Relaxed crystal structures

Mg2AuIn (F-43m), relaxed in r2SCAN:
{"group": "F-43m", "cell": {"a": 6.779}, "sites": [["In", "4a", 0, 0, 0], ["Mg", "4b", 0.5, 0.5, 0.5], ["Au", "4c", 0.25, 0.25, 0.25], ["Mg", "4d", 0.75, 0.75, 0.75]]}

CaAuIn (F-43m), relaxed in PBE:
{"group": "F-43m", "cell": {"a": 6.9}, "sites": [["In", "4a", 0, 0, 0], ["Ca", "4b", 0.5, 0.5, 0.5], ["Au", "4c", 0.25, 0.25, 0.25]]}

Mg2Au2InGa (P-4m2), relaxed in r2SCAN:
{"group": "P-4m2", "cell": {"a": 4.474, "c": 6.328}, "sites": [["In", "1a", 0, 0, 0], ["Ga", "1c", 0.5, 0.5, 0.5], ["Mg", "1b", 0.5, 0.5, 0], ["Mg", "1d", 0, 0, 0.5], ["Au", "2g", 0, 0.5, 0.2644]]}

AcAu2In (Fm-3m), relaxed in r2SCAN:
{"group": "Fm-3m", "cell": {"a": 7.385}, "sites": [["Ac", "4a", 0, 0, 0], ["Au", "8c", 0.25, 0.25, 0.25], ["In", "4b", 0.5, 0.5, 0.5]]}
